Relaxed surfaces of CdZn3Te4 (I-42m)

Miller indices refer to the conventional cell with roughly a = 6.2 Å, c = 12.4 Å. A slab's termination, or an adsorbate's site, needn't be the most stable one. Unless it was free, the lattice is the bulk crystal's, which may come from another functional.

A (102) slab (5 Cd, 20 Te and 15 Zn atoms), relaxed in r2SCAN+rVV10:
40
Lattice="6.1969 0 0 0 17.4884 0 0 0 23.32" pbc="T T F"
Te 1.695 8.735 6.969
Te 1.386 4.484 7.09
Te 1.471 17.308 7.098
Te 1.5 13.044 7.198
Cd 2.736 2.178 7.768
Zn 2.753 6.546 7.826
Zn 2.766 10.901 7.844
Zn 2.751 15.202 7.866
Cd 0.188 8.714 9.34
Zn 0.15 4.335 9.401
Zn 0.128 13.063 9.435
Te 4.836 15.26 9.391
Zn 0.156 17.44 9.36
Te 4.857 2.136 9.532
Te 4.717 6.439 9.501
Te 4.7 10.969 9.534
Te 1.557 0.055 11.626
Zn 3.212 2.145 11.608
Te 1.709 4.337 11.571
Zn 3.217 6.509 11.66
Te 1.709 8.682 11.749
Zn 3.212 10.874 11.712
Te 1.557 12.964 11.694
Cd 3.195 15.254 11.66
Te 4.7 2.049 13.786
Te 4.717 6.58 13.819
Te 4.857 10.883 13.788
Zn 0.15 8.684 13.919
Te 4.836 15.247 13.929
Zn 0.128 17.444 13.885
Cd 0.188 4.305 13.98
Zn 0.156 13.067 13.96
Zn 2.766 2.118 15.476
Zn 2.753 6.473 15.494
Zn 2.751 15.305 15.454
Cd 2.736 10.841 15.552
Te 1.5 17.463 16.122
Te 1.386 8.534 16.23
Te 1.471 13.199 16.222
Te 1.695 4.284 16.351

A (001) slab (3 Cd, 12 Te and 9 Zn atoms), relaxed in r2SCAN+rVV10:
24
Lattice="6.1969 0 0 0 6.1969 0 0 0 32.8878" pbc="T T F"
Zn 0 3.098 8.546
Te 4.387 1.455 8.58
Te 1.81 4.742 8.58
Cd 0 0 10.243
Zn 3.098 3.098 10.251
Te 1.611 1.635 11.873
Te 4.586 4.562 11.873
Zn 3.098 0 13.339
Zn 0 3.098 13.37
Te 4.717 1.47 14.838
Te 1.479 4.727 14.838
Zn 0 0 16.444
Cd 3.098 3.098 16.444
Te 1.479 1.47 18.05
Te 4.717 4.727 18.05
Zn 3.098 0 19.549
Zn 0 3.098 19.517
Te 4.586 1.635 21.015
Te 1.611 4.562 21.015
Cd 0 0 22.645
Zn 3.098 3.098 22.637
Te 1.81 1.455 24.307
Zn 0 3.098 24.342
Te 4.387 4.742 24.307

A (103) slab (6 Cd, 24 Te and 18 Zn atoms), relaxed in r2SCAN+rVV10 with the first 18 atoms held:
48
Lattice="11.5786 0 0 3.3166 11.9418 0 0 0 24.6604" pbc="T T F"
Te 4.849 0.339 10.617
Te 6.508 6.31 10.617
Cd 8.233 4.145 11.056
Cd 9.891 10.116 11.056
Te 10.827 5.111 11.495
Te 12.485 11.081 11.495
Zn 12.364 2.998 11.913
Zn 14.022 8.969 11.913
Te 3.272 3.837 12.247
Te 4.93 9.808 12.247
Zn 4.916 1.85 12.769
Zn 6.574 7.821 12.769
Te 7.349 2.704 13.292
Te 9.007 8.675 13.292
Zn 9.047 0.703 13.626
Zn 10.705 6.674 13.626
Te 11.453 1.721 14.044
Te 13.111 7.692 14.044
Te 12.95 10.973 6.912
Te 4.413 3.997 7.87
Te 5.994 9.929 7.92
Cd 3.264 9.467 8.015
Cd 2.319 2.571 8.575
Te 9.936 8.614 8.628
Te 8.333 2.623 8.708
Zn 5.876 2.157 9.039
Zn 7.454 8.138 9.044
Zn 9.461 0.292 9.08
Zn 11.445 6.981 9.823
Te 2.436 7.365 9.785
Te 0.517 1.226 9.945
Zn 4.081 5.326 10.17
Zn 5.705 11.245 10.157
Cd 3.225 5.517 14.533
Cd 4.912 11.418 14.565
Te 4.313 0.329 14.837
Zn 7.764 4.758 14.808
Te 5.831 6.495 14.954
Zn 11.632 3.713 15.65
Zn 9.445 9.968 15.617
Zn 13.47 9.675 15.7
Te 11.617 11.422 15.842
Te 9.912 5.556 15.909
Zn 3.334 2.233 16.024
Zn 6.17 8.595 16.58
Te 2.265 4.246 16.925
Te 4.098 10.132 16.908
Te 8.339 9.093 17.696
